Relaxed structures from a DFT study of these cases:
- MoCl5 adsorbed on a full inhibitor layer of octylphosphonic acid (bound by OctPO3H2 + NH2* → PC8H18O3* + NH3; 4.3 per nm²) on amorphous Si3N4 with 4.3 NH2 and 4.3 NH per nm²
- the reaction [C8H17O3P]H* + MoCl5 → [C8H17O3P]MoCl4* + HCl at a full inhibitor layer of octylphosphonic acid (bound by OctPO3H2 + NH2* → PC8H18O3* + NH3; 4.3 per nm²) on amorphous Si3N4 with 4.3 NH2 and 4.3 NH per nm²
- the reaction N-H* + MoCl5 → N-MoCl4* + HCl at a full inhibitor layer of octylphosphonic acid (bound by OctPO3H2 + NH2* → PC8H18O3* + NH3; 4.3 per nm²) on amorphous Si3N4 with 4.3 NH2 and 4.3 NH per nm²
- MoCl5 adsorbed on a full inhibitor layer of octylphosphonic acid (bound by OctPO3H2 + NH2* → PC8H18O3* + NH3; 4.3 per nm²), less one molecule per cell, on amorphous Si3N4 with 4.3 NH2 and 4.3 NH per nm²
- the reaction [C8H17O3P]H* + MoCl5 → [C8H17O3P]MoCl4* + HCl at a full inhibitor layer of octylphosphonic acid (bound by OctPO3H2 + NH2* → PC8H18O3* + NH3; 4.3 per nm²), less one molecule per cell, on amorphous Si3N4 with 4.3 NH2 and 4.3 NH per nm²
- the reaction N-H* + MoCl5 → N-MoCl4* + HCl at a full inhibitor layer of octylphosphonic acid (bound by OctPO3H2 + NH2* → PC8H18O3* + NH3; 4.3 per nm²), less one molecule per cell, on amorphous Si3N4 with 4.3 NH2 and 4.3 NH per nm²

They can include metastable forms and reference structures, such as a clean host or a free molecule. Learned potentials proposed many of the starting structures, and made any amorphous part.

A slab (C32Cl5H92MoN42O12P4Si31, net moment 1 μB), relaxed in r2SCAN+rVV10 with the first 39 atoms held:
219
Lattice="10.7284 0 0 0.5929 10.8538 0 0 0 35" pbc="T T F"
H 2.188 4.547 6
H 5.754 2.33 6.18
H 10.494 4.261 6.169
H 3.997 7.335 6.398
H 6.981 8.052 6.418
H 3.483 2.948 6.589
H 6.258 10.457 6.727
H 5.228 4.859 6.786
Si 1.007 4.577 6.898
H 1.956 8.568 7.009
H 10.335 1.802 7.178
N 3.734 6.919 7.282
Si 5.192 1.868 7.478
N 3.711 2.662 7.536
N 8.811 6.255 7.483
H 2.967 10.382 7.474
N 5.474 0.144 7.553
H 8.732 0.884 7.606
H 11.187 8.916 7.608
N 0.959 6.191 7.706
Si 7.428 7.49 7.714
N 8.138 0.096 7.828
Si 4.791 5.75 7.882
Si 2.231 7.385 7.867
N 10.335 8.554 8.019
N 1.193 3.546 8.275
Si 10.277 6.88 8.401
N 3.258 10.443 8.433
Si 10.619 2.415 8.501
N 6.178 6.616 8.522
Si 6.697 0.455 8.707
N 6.376 2.136 8.839
Si 2.889 3.427 8.774
Si 9.291 9.658 8.783
Si 8.696 4.95 8.914
N 7.897 8.588 8.904
N 9.094 3.269 8.985
N 3.942 4.813 9.137
N 2.371 7.853 9.543
Si 2.257 0.793 9.618
N 0.536 1.146 9.562
Si 3.488 9.254 9.621
Si 7.485 3.037 9.849
N 9.8 5.963 9.793
N 7.274 4.747 9.887
N 3.077 2.26 10
N 4.981 8.644 10.023
Si 6.639 8.915 10.036
Si 6.42 6.202 10.216
N 7.097 10.529 10.333
N 9.633 10.54 10.311
Si 3.941 5.071 10.835
N 3.388 10.535 10.809
Si 10.494 0.321 10.898
Si 1.981 7.037 11.08
N 7.027 7.593 11.103
N 5.002 6.29 11.212
N 2.303 5.327 11.26
N 7.747 2.497 11.487
Si 10.027 5.757 11.464
Si 8.409 10.336 11.501
Si 3.655 2.461 11.629
Si 4.716 7.932 11.633
N 0.925 9.72 11.608
N 4.659 3.793 11.672
N 0.395 7.068 11.727
N 10.532 4.137 11.855
N 3.023 7.977 12.122
N 4.739 1.248 12.157
Si 4.383 10.703 12.241
N 10.466 1.394 12.281
Si 9.399 2.81 12.331
Si 10.607 8.572 12.323
N 8.954 8.858 12.344
Si 1.452 4.269 12.374
Si 6.431 1.734 12.527
N 8.741 6.053 12.544
Si 7.906 7.511 12.549
N 2.207 2.717 12.576
H 4.779 4.146 12.635
N 5.241 9.269 12.621
Si 2.186 9.383 12.709
N 7.373 0.367 12.866
Si 1.273 1.412 13.211
H 8.566 5.318 13.231
N 2.908 10.836 13.271
H 5.359 9.128 13.626
N 0.889 8.698 13.849
H 7.883 10.759 13.762
N 8.955 3.335 13.889
O 1.463 5.007 13.878
O 7.045 7.583 13.924
O 6.218 2.549 13.952
O 4.011 5.167 14.054
H 1.1 7.811 14.298
H 8.146 2.965 14.363
H 9.706 3.535 14.536
H 0.663 9.395 14.619
O 0.865 1.71 14.784
P 2.756 5.135 14.838
O 4.057 2.003 15.211
H 2.833 7.449 15.226
P 5.57 1.905 15.295
O 6.075 0.495 15.447
P 6.832 7.864 15.48
O 5.712 8.98 15.478
H 8.582 9.543 15.544
H 6.049 9.944 15.516
H 3.241 3.176 15.603
H 3.13 0.876 15.774
C 2.474 6.606 15.826
O 2.639 3.965 15.864
O 0.609 10.423 15.887
P 0.957 0.711 16.034
H 1.404 6.737 16.026
O 2.44 0.239 16.148
H 6.278 4.01 16.134
H 9.13 7.944 16.069
C 8.305 8.662 16.129
O 6.459 6.64 16.198
H 8.233 2.208 16.383
H 8.376 5.034 16.416
C 6.21 3.003 16.563
H 9.845 4.092 16.713
H 4.279 6.22 16.945
C 3.263 6.579 17.14
H 3.83 8.649 17.082
C 7.539 2.533 17.168
C 9.015 4.621 17.203
H 1.106 2.717 17.26
H 5.45 3.056 17.35
H 10.107 6.467 17.371
C 0.654 1.741 17.467
H 10.305 1.882 17.578
C 8.018 9.04 17.588
H 7.23 9.801 17.606
H 7.346 1.637 17.765
H 2.791 5.865 17.824
C 3.352 7.957 17.782
C 8.208 3.613 18.02
C 9.58 5.77 18.034
H 2.345 8.359 17.965
H 9.537 10.523 17.972
H 7.608 8.162 18.099
H 10.072 8.88 18.238
C 9.217 9.554 18.37
H 2.323 0.897 18.526
H 8.747 6.337 18.466
H 7.434 4.164 18.574
C 1.272 1.12 18.723
H 0.635 4.772 18.703
H 8.851 3.139 18.769
H 0.791 0.157 18.931
H 5.134 7.488 18.875
H 4.774 9.964 19.026
C 10.535 5.345 19.141
C 4.143 7.914 19.08
H 0.94 7.172 19.274
H 1.676 2.974 19.732
C 4.303 9.277 19.74
Cl 4.636 4.451 19.824
H 10.028 4.665 19.835
H 3.652 7.222 19.774
C 8.866 9.662 19.848
C 1.186 2.017 19.949
C 0.367 6.515 19.939
H 3.311 9.693 19.952
H 7.955 10.262 19.959
H 0.141 2.256 20.181
H 8.61 8.661 20.214
H 9.582 0.426 20.339
H 10.263 7.117 20.321
Cl 6.076 1.809 20.493
H 10.889 9.692 20.58
H 2.084 5.464 20.748
C 9.963 10.27 20.708
H 6.107 8.812 20.824
H 2.902 1.166 20.915
Cl 7.113 5.989 20.932
C 5.119 9.243 21.03
C 1.241 6.066 21.102
C 1.852 1.377 21.159
Mo 6.257 3.92 21.338
H 1.386 0.403 21.358
H 5.306 10.27 21.373
H 1.652 6.916 21.652
H 0.67 5.451 21.803
Cl 8.404 3.315 21.874
H 4.303 7.428 21.863
H 2.237 3.209 22.22
C 4.464 8.468 22.167
C 9.615 10.345 22.192
H 8.087 0.052 22.315
C 1.794 2.224 22.42
H 8.681 8.408 22.393
H 3.467 8.887 22.358
H 9.793 0.071 22.715
H 0.746 2.414 22.689
H 10.403 8.412 22.714
C 9.48 8.985 22.87
H 3.57 1.422 23.324
Cl 5.221 3.979 23.26
H 6.282 8.065 23.275
C 5.293 8.5 23.443
C 2.514 1.571 23.591
H 2.107 0.565 23.754
H 5.443 9.528 23.786
H 4.816 7.945 24.254
C 9.191 9.104 24.36
H 8.261 9.652 24.533
H 2.75 3.395 24.707
H 9.092 8.125 24.832
C 2.425 2.363 24.888
H 9.991 9.644 24.873
H 1.376 2.432 25.194
H 4.311 1.705 25.734
C 3.253 1.75 26.009
H 2.929 0.728 26.219
H 3.173 2.323 26.934

A slab (C32H92N42O12P4Si31), relaxed in r2SCAN+rVV10 with the first 39 atoms held:
213
Lattice="10.7284 0 0 0.5929 10.8538 0 0 0 32.5" pbc="T T F"
H 2.188 4.547 6
H 5.754 2.33 6.18
H 10.494 4.261 6.169
H 3.997 7.335 6.398
H 6.981 8.052 6.418
H 3.483 2.948 6.589
H 6.258 10.457 6.727
H 5.228 4.859 6.786
Si 1.007 4.577 6.898
H 1.956 8.568 7.009
H 10.335 1.802 7.179
N 3.734 6.919 7.282
Si 5.192 1.868 7.478
N 3.711 2.662 7.536
N 8.811 6.255 7.483
H 2.967 10.382 7.474
N 5.474 0.144 7.553
H 8.732 0.884 7.606
H 11.187 8.916 7.608
N 0.959 6.191 7.706
Si 7.428 7.49 7.714
N 8.138 0.096 7.828
Si 4.791 5.75 7.882
Si 2.231 7.385 7.867
N 10.335 8.554 8.019
N 1.193 3.546 8.275
Si 10.277 6.88 8.401
N 3.258 10.443 8.433
Si 10.619 2.415 8.501
N 6.178 6.616 8.522
Si 6.697 0.455 8.707
N 6.376 2.136 8.839
Si 2.889 3.427 8.774
Si 9.291 9.658 8.783
Si 8.696 4.95 8.914
N 7.897 8.588 8.904
N 9.094 3.269 8.985
N 3.942 4.813 9.137
N 2.371 7.853 9.543
Si 2.257 0.794 9.618
N 0.536 1.146 9.562
Si 3.488 9.254 9.621
Si 7.486 3.037 9.85
N 9.8 5.963 9.793
N 7.274 4.747 9.887
N 3.076 2.261 10.001
N 4.981 8.644 10.022
Si 6.639 8.915 10.036
Si 6.421 6.202 10.216
N 7.097 10.529 10.333
N 9.633 10.539 10.311
Si 3.941 5.072 10.835
N 3.388 10.535 10.809
Si 10.495 0.32 10.898
Si 1.98 7.037 11.079
N 7.027 7.594 11.103
N 5.002 6.29 11.212
N 2.303 5.327 11.26
N 7.747 2.498 11.488
Si 10.025 5.757 11.464
Si 8.409 10.336 11.502
Si 3.655 2.461 11.629
Si 4.717 7.932 11.632
N 0.925 9.72 11.611
N 4.659 3.794 11.673
N 0.395 7.068 11.727
N 10.53 4.137 11.856
N 3.024 7.976 12.121
N 4.739 1.249 12.157
Si 4.383 10.703 12.239
N 10.466 1.393 12.281
Si 9.399 2.81 12.333
Si 10.608 8.572 12.325
N 8.955 8.859 12.345
Si 1.451 4.269 12.374
Si 6.431 1.735 12.527
N 8.74 6.054 12.545
Si 7.906 7.512 12.549
N 2.207 2.717 12.576
H 4.778 4.146 12.636
N 5.242 9.269 12.618
Si 2.188 9.382 12.711
N 7.372 0.367 12.866
Si 1.273 1.41 13.21
H 8.567 5.321 13.235
N 2.909 10.835 13.27
H 5.36 9.131 13.624
H 7.89 10.764 13.765
N 8.959 3.332 13.894
O 1.46 5.008 13.878
O 7.046 7.587 13.925
N 0.892 8.693 13.851
O 6.217 2.553 13.951
O 4.008 5.161 14.061
H 1.103 7.804 14.296
H 8.158 2.952 14.374
H 9.714 3.533 14.537
H 0.665 9.39 14.623
O 0.864 1.705 14.783
P 2.751 5.121 14.842
O 4.057 1.991 15.205
P 5.571 1.912 15.295
H 2.814 7.433 15.266
O 6.091 0.509 15.458
P 6.826 7.883 15.478
O 5.714 9.006 15.462
H 8.591 9.547 15.539
H 6.057 9.969 15.507
H 3.236 3.153 15.588
H 3.126 0.861 15.771
O 2.63 3.939 15.853
C 2.471 6.576 15.855
O 0.602 10.419 15.884
P 0.953 0.706 16.032
O 2.435 0.229 16.148
H 6.301 4.02 16.112
H 1.403 6.696 16.072
H 9.119 7.948 16.085
C 8.3 8.674 16.131
O 6.438 6.667 16.201
H 8.209 2.202 16.442
H 8.283 5.068 16.514
C 6.197 3.025 16.561
H 9.77 4.143 16.763
H 4.297 6.181 16.933
H 3.841 8.601 17.107
C 7.499 2.537 17.209
C 3.283 6.53 17.154
H 1.114 2.705 17.264
H 5.417 3.117 17.323
C 8.938 4.642 17.281
C 0.651 1.734 17.465
H 9.99 6.509 17.48
H 10.302 1.889 17.57
C 8.003 9.071 17.583
H 7.223 9.84 17.584
H 7.275 1.643 17.799
H 2.827 5.806 17.837
C 3.379 7.901 17.809
H 9.553 10.527 17.949
H 2.375 8.297 18.015
C 8.162 3.602 18.083
C 9.496 5.779 18.133
H 7.58 8.203 18.099
H 10.039 8.879 18.276
C 9.2 9.58 18.372
H 2.303 0.864 18.531
H 8.662 6.312 18.606
C 1.253 1.099 18.722
H 7.396 4.107 18.685
H 0.568 4.763 18.726
H 8.834 3.111 18.796
H 0.762 0.14 18.921
H 5.189 7.455 18.869
H 4.815 9.909 19.011
C 4.195 7.862 19.095
C 10.492 5.343 19.199
H 0.912 7.16 19.268
H 1.672 2.941 19.749
C 4.341 9.236 19.737
H 3.726 7.166 19.799
C 8.835 9.743 19.842
H 10.009 4.666 19.912
H 3.342 9.65 19.924
H 7.971 10.415 19.932
C 1.169 1.988 19.955
C 0.37 6.511 19.966
H 0.124 2.243 20.174
H 8.498 8.772 20.222
H 9.656 0.414 20.332
H 10.291 7.123 20.385
H 10.858 9.64 20.562
H 2.124 5.459 20.684
C 9.972 10.275 20.701
H 2.859 1.108 20.937
H 6.11 8.769 20.874
C 5.135 9.245 21.04
C 1.304 6.064 21.081
C 1.809 1.329 21.168
H 1.332 0.358 21.348
H 5.35 10.281 21.328
H 1.743 6.914 21.606
H 0.772 5.453 21.815
H 4.265 7.502 21.969
C 4.434 8.557 22.206
C 9.648 10.364 22.189
H 8.131 0.087 22.328
H 2.184 3.15 22.254
H 3.441 9.005 22.337
C 1.743 2.163 22.439
H 8.693 8.44 22.412
H 9.846 0.075 22.697
H 0.693 2.343 22.705
H 10.419 8.43 22.715
C 9.503 9.011 22.878
H 3.513 1.342 23.334
H 6.214 8.22 23.397
C 5.222 8.666 23.504
C 2.461 1.499 23.606
H 2.04 0.499 23.77
H 5.362 9.713 23.788
H 4.717 8.161 24.33
C 9.235 9.144 24.37
H 8.309 9.695 24.552
H 2.795 3.297 24.735
C 2.394 2.291 24.905
H 9.141 8.169 24.852
H 10.045 9.685 24.865
H 1.345 2.423 25.192
H 4.215 1.514 25.787
C 3.157 1.618 26.038
H 2.765 0.617 26.233
H 3.09 2.188 26.966

A slab (C32H92N42O12P4Si31), relaxed in r2SCAN+rVV10 with the first 39 atoms held:
213
Lattice="10.7284 0 0 0.5929 10.8538 0 0 0 32.5" pbc="T T F"
H 2.188 4.547 6
H 5.754 2.33 6.18
H 10.494 4.261 6.169
H 3.997 7.335 6.398
H 6.981 8.052 6.418
H 3.483 2.948 6.589
H 6.258 10.457 6.727
H 5.228 4.859 6.786
Si 1.007 4.577 6.898
H 1.956 8.568 7.009
H 10.335 1.802 7.179
N 3.734 6.919 7.282
Si 5.192 1.868 7.478
N 3.711 2.662 7.536
N 8.811 6.255 7.483
H 2.967 10.382 7.474
N 5.474 0.144 7.553
H 8.732 0.884 7.606
H 11.187 8.916 7.608
N 0.959 6.191 7.706
Si 7.428 7.49 7.714
N 8.138 0.096 7.828
Si 4.791 5.75 7.882
Si 2.231 7.385 7.867
N 10.335 8.554 8.019
N 1.193 3.546 8.275
Si 10.277 6.88 8.401
N 3.258 10.443 8.433
Si 10.619 2.415 8.501
N 6.178 6.616 8.522
Si 6.697 0.455 8.707
N 6.376 2.136 8.839
Si 2.889 3.427 8.774
Si 9.291 9.658 8.783
Si 8.696 4.95 8.914
N 7.897 8.588 8.904
N 9.094 3.269 8.985
N 3.942 4.813 9.137
N 2.371 7.853 9.543
Si 2.258 0.792 9.616
N 0.538 1.144 9.557
Si 3.489 9.253 9.621
Si 7.485 3.038 9.849
N 9.799 5.965 9.795
N 7.275 4.748 9.888
N 3.079 2.258 9.996
N 4.982 8.644 10.025
Si 6.64 8.915 10.04
Si 6.422 6.204 10.22
N 7.098 10.53 10.334
N 9.633 10.54 10.309
Si 3.94 5.073 10.834
N 3.387 10.534 10.809
Si 10.495 0.319 10.89
Si 1.979 7.038 11.08
N 7.025 7.597 11.115
N 5.001 6.29 11.213
N 2.301 5.328 11.257
N 7.747 2.498 11.486
Si 10.021 5.759 11.468
Si 8.41 10.339 11.503
Si 3.658 2.46 11.621
Si 4.716 7.932 11.636
N 0.928 9.719 11.605
N 4.661 3.793 11.665
N 0.395 7.068 11.733
N 10.526 4.139 11.861
N 4.739 1.246 12.149
N 3.022 7.976 12.124
Si 4.383 10.702 12.24
N 10.466 1.392 12.269
Si 9.396 2.807 12.332
Si 10.608 8.575 12.322
N 8.958 8.864 12.342
Si 1.451 4.268 12.369
Si 6.427 1.736 12.521
N 8.735 6.056 12.549
N 2.209 2.717 12.561
H 4.787 4.142 12.628
Si 7.909 7.52 12.563
N 5.241 9.268 12.624
Si 2.188 9.385 12.71
N 7.367 0.369 12.866
Si 1.274 1.413 13.192
H 8.571 5.329 13.247
N 2.909 10.838 13.27
H 5.37 9.135 13.63
H 7.901 10.775 13.771
O 6.199 2.567 13.929
N 8.961 3.31 13.902
O 1.47 5.001 13.873
N 0.885 8.712 13.853
O 7.092 7.614 13.966
O 4.019 5.173 14.052
H 1.09 7.831 14.317
H 8.168 2.906 14.376
H 9.728 3.474 14.542
H 0.648 9.42 14.608
O 0.857 1.736 14.75
P 2.761 5.126 14.833
O 4.058 1.977 15.221
H 2.783 7.441 15.222
P 5.577 1.953 15.299
O 6.141 0.574 15.514
P 6.875 7.938 15.516
O 5.751 9.052 15.466
H 8.611 9.623 15.543
H 6.09 10.014 15.528
H 3.25 3.153 15.584
H 3.089 0.882 15.806
O 2.653 3.949 15.849
C 2.469 6.587 15.832
O 11.279 10.484 15.871
P 0.901 0.769 16.026
H 5.925 4.157 16.038
H 1.403 6.686 16.07
O 2.373 0.276 16.18
H 9.162 8.072 16.19
C 8.324 8.776 16.173
O 6.505 6.731 16.265
H 7.26 3.101 16.474
C 6.168 3.174 16.463
H 4.343 6.311 16.848
H 0.757 2.899 16.974
C 3.316 6.581 17.108
H 3.708 8.693 17.092
C 0.561 1.903 17.38
H 8.582 0.187 17.553
H 10.228 1.843 17.632
C 7.984 9.261 17.593
H 7.036 9.807 17.569
H 4.505 3.049 17.82
H 2.939 5.811 17.789
C 3.334 7.941 17.793
C 5.599 3.055 17.877
H 2.312 8.248 18.059
H 8.125 4.053 18.185
H 5.796 5.157 18.228
H 7.821 8.391 18.235
H 10.007 9.668 18.245
C 9.034 10.174 18.208
H 2.461 1.406 18.265
H 5.898 2.1 18.328
C 1.459 1.681 18.604
H 1.878 3.764 18.823
C 6.045 4.228 18.751
H 5.21 7.566 18.755
H 7.712 6.362 18.918
C 4.212 7.925 19.036
H 4.803 9.996 19.029
C 7.533 4.247 19.088
H 10.03 5.323 19.088
H 1.097 0.833 19.193
H 7.094 0.348 19.529
C 1.583 2.927 19.47
H 9.697 7.747 19.487
C 8.623 10.632 19.602
H 9.326 1.496 19.682
H 5.469 4.226 19.682
C 7.973 5.592 19.654
C 4.341 9.278 19.721
H 7.77 3.438 19.793
H 1.281 6.748 19.797
H 3.815 7.195 19.755
H 0.613 3.2 19.902
H 3.342 9.676 19.946
C 9.463 5.672 19.962
H 3.528 2.31 20.126
H 8.393 9.757 20.223
C 9.083 0.624 20.303
C 9.931 7.077 20.321
H 10.01 0.043 20.39
H 3.269 4.8 20.428
C 2.63 2.763 20.566
H 7.395 5.824 20.558
C 0.692 7.149 20.628
H 9.713 4.982 20.778
H 1.023 8.177 20.801
H 6.139 8.763 20.783
C 5.154 9.197 21.006
H 5.286 0.368 21.05
C 3.022 4.081 21.22
H 9.354 7.445 21.178
H 2.275 2.054 21.323
H 0.942 6.565 21.516
H 7.718 1.659 21.608
C 8.66 1.098 21.685
H 9.919 2.838 21.745
H 5.009 3.394 21.672
H 4.971 5.911 21.673
H 4.665 8.494 21.692
C 5.342 10.532 21.713
H 2.163 4.506 21.752
H 3.77 0.135 21.892
C 4.212 3.968 22.165
H 8.439 0.23 22.316
H 10.648 1.404 22.438
C 9.707 1.964 22.372
C 4.766 5.327 22.578
H 6.824 4.718 22.847
H 7.061 9.909 22.874
C 6.091 10.389 23.03
H 3.936 3.389 23.055
H 3.998 5.882 23.128
C 6.037 5.227 23.409
H 5.679 0.502 23.505
H 8.347 2.986 23.714
H 6.415 6.212 23.69
H 5.528 9.768 23.731
C 9.279 2.419 23.76
H 10.032 3.055 24.229
H 5.868 4.659 24.327
H 9.108 1.562 24.417

A slab (C32H92N42O12P4Si31), relaxed in r2SCAN+rVV10 with the first 39 atoms held:
213
Lattice="10.7284 0 0 0.5929 10.8538 0 0 0 32.5" pbc="T T F"
H 2.188 4.547 6
H 5.754 2.33 6.18
H 10.494 4.261 6.169
H 3.997 7.335 6.398
H 6.981 8.052 6.418
H 3.483 2.948 6.589
H 6.258 10.457 6.727
H 5.228 4.859 6.786
Si 1.007 4.577 6.898
H 1.956 8.568 7.009
H 10.335 1.802 7.179
N 3.734 6.919 7.282
Si 5.192 1.868 7.478
N 3.711 2.662 7.536
N 8.811 6.255 7.483
H 2.967 10.382 7.474
N 5.474 0.144 7.553
H 8.732 0.884 7.606
H 11.187 8.916 7.608
N 0.959 6.191 7.706
Si 7.428 7.49 7.714
N 8.138 0.096 7.828
Si 4.791 5.75 7.882
Si 2.231 7.385 7.867
N 10.335 8.554 8.019
N 1.193 3.546 8.275
Si 10.277 6.88 8.401
N 3.258 10.443 8.433
Si 10.619 2.415 8.501
N 6.178 6.616 8.522
Si 6.697 0.455 8.707
N 6.376 2.136 8.839
Si 2.889 3.427 8.774
Si 9.291 9.658 8.783
Si 8.696 4.95 8.914
N 7.897 8.588 8.904
N 9.094 3.269 8.985
N 3.942 4.813 9.137
N 2.371 7.853 9.543
Si 2.257 0.791 9.619
N 0.537 1.145 9.558
Si 3.485 9.255 9.627
Si 7.485 3.038 9.85
N 9.802 5.963 9.795
N 7.274 4.748 9.887
N 3.085 2.253 9.989
N 4.979 8.649 10.034
Si 6.636 8.917 10.034
Si 6.417 6.202 10.215
N 7.096 10.529 10.333
N 9.631 10.535 10.31
Si 3.943 5.071 10.834
N 3.382 10.535 10.821
Si 10.491 0.318 10.889
Si 1.984 7.038 11.082
N 7.017 7.595 11.102
N 5 6.29 11.212
N 2.306 5.329 11.259
N 7.748 2.501 11.487
Si 10.029 5.755 11.466
Si 8.407 10.329 11.502
Si 3.669 2.457 11.611
Si 4.722 7.931 11.646
N 0.924 9.718 11.601
N 4.673 3.789 11.654
N 0.399 7.065 11.736
N 10.535 4.137 11.863
N 3.024 7.981 12.125
N 4.743 1.245 12.153
N 10.465 1.392 12.268
Si 9.398 2.808 12.33
Si 10.605 8.572 12.318
N 8.95 8.848 12.338
Si 4.38 10.708 12.259
Si 1.461 4.264 12.368
Si 6.433 1.735 12.527
N 2.221 2.714 12.546
N 8.739 6.048 12.542
Si 7.895 7.501 12.546
H 4.803 4.137 12.617
N 5.236 9.272 12.642
Si 2.185 9.391 12.706
N 7.368 0.361 12.862
Si 1.276 1.424 13.185
H 8.55 5.307 13.22
N 2.901 10.842 13.292
H 5.446 9.138 13.629
N 0.883 8.722 13.847
H 7.944 10.801 13.786
O 6.211 2.556 13.941
N 8.96 3.322 13.895
O 1.499 4.973 13.883
O 6.994 7.557 13.903
O 4.051 5.176 14.025
H 1.077 7.851 14.332
H 8.172 2.924 14.382
H 9.728 3.518 14.523
H 0.634 9.452 14.577
O 0.86 1.829 14.725
P 2.807 5.098 14.823
H 9.376 7.525 15.136
H 2.697 7.397 15.152
H 9.003 9.252 15.209
O 4.115 1.882 15.262
P 5.636 1.917 15.324
O 6.292 0.579 15.533
P 7.108 7.798 15.493
H 3.324 3.109 15.564
C 8.827 8.291 15.702
O 6.138 9.012 15.718
H 6.462 9.982 15.672
O 2.737 3.912 15.83
C 2.485 6.552 15.816
O 11.182 10.572 15.752
H 2.979 0.942 15.922
P 0.753 0.881 16.002
H 5.809 4.125 16.135
H 1.425 6.582 16.101
O 2.213 0.447 16.347
O 6.739 6.601 16.259
C 6.163 3.154 16.502
H 7.257 3.2 16.49
H 4.433 6.579 16.742
H 10.459 2.852 16.799
H 3.235 8.837 16.888
C 3.387 6.701 17.044
C 9.356 8.337 17.135
H 10.447 8.41 17.072
C 0.153 1.976 17.301
H 8.762 10.402 17.295
H 9.12 7.397 17.643
H 2.149 2.655 17.736
C 3.196 8.077 17.676
H 10.055 1.469 17.807
H 3.161 5.907 17.763
H 4.579 2.603 17.852
C 5.638 2.876 17.913
C 8.85 9.526 17.948
H 2.19 8.148 18.114
H 7.717 4.796 18.209
H 6.156 2.007 18.336
C 1.24 2.41 18.287
H 5.231 8.405 18.252
H 7.842 9.322 18.331
H 0.585 4.449 18.436
H 5.234 4.925 18.399
H 3.814 10.523 18.472
C 4.242 8.439 18.723
H 10.771 10.13 18.668
C 5.776 4.08 18.838
H 1.496 1.569 18.94
C 0.859 3.629 19.115
C 7.202 4.525 19.137
C 9.798 9.855 19.096
C 3.992 9.828 19.3
H 8.368 0.964 19.384
H 2.92 4.143 19.363
H 4.255 7.692 19.528
H 6.028 10.47 19.54
H 7.759 3.693 19.589
H 6.771 6.584 19.554
H 10.699 3.426 19.727
H 9.981 8.955 19.695
H 5.28 3.847 19.788
H 9.272 6.308 19.826
H 3.063 9.817 19.888
C 8.71 0.12 20.001
H 3.901 1.562 19.958
C 2.024 4.07 19.992
H 1.59 6.175 19.959
C 7.204 5.723 20.081
C 5.125 10.376 20.158
H 10.638 0.975 20.42
C 8.566 6.102 20.643
H 8.417 10.635 20.553
H 2.243 3.289 20.73
C 1.819 5.399 20.702
C 4.194 0.879 20.764
H 3.921 5.807 20.834
H 6.206 1.673 20.92
H 6.531 5.512 20.922
C 9.765 0.617 20.982
H 8.135 8.177 20.993
H 5.374 9.667 20.959
H 8.984 5.249 21.194
H 8.853 2.54 21.277
H 3.31 0.773 21.405
H 0.944 5.342 21.361
H 2.687 7.929 21.375
C 3.048 5.816 21.5
H 10.601 7.815 21.525
C 5.337 1.493 21.559
C 8.487 7.312 21.568
H 10.718 10.632 21.591
C 9.269 1.733 21.893
H 5.052 2.449 22.006
C 2.934 7.19 22.147
H 0.455 2.702 22.201
H 5.059 7.606 22.162
H 3.253 5.064 22.273
H 7.719 7.125 22.328
C 9.805 7.64 22.253
H 5.656 0.829 22.367
H 8.436 1.362 22.501
C 10.36 2.294 22.794
H 10.128 6.812 22.891
H 2.096 7.195 22.851
C 4.216 7.601 22.858
H 9.724 8.531 22.879
H 4.137 8.599 23.294
H 10.775 1.516 23.44
H 9.983 3.094 23.435
H 4.459 6.902 23.663
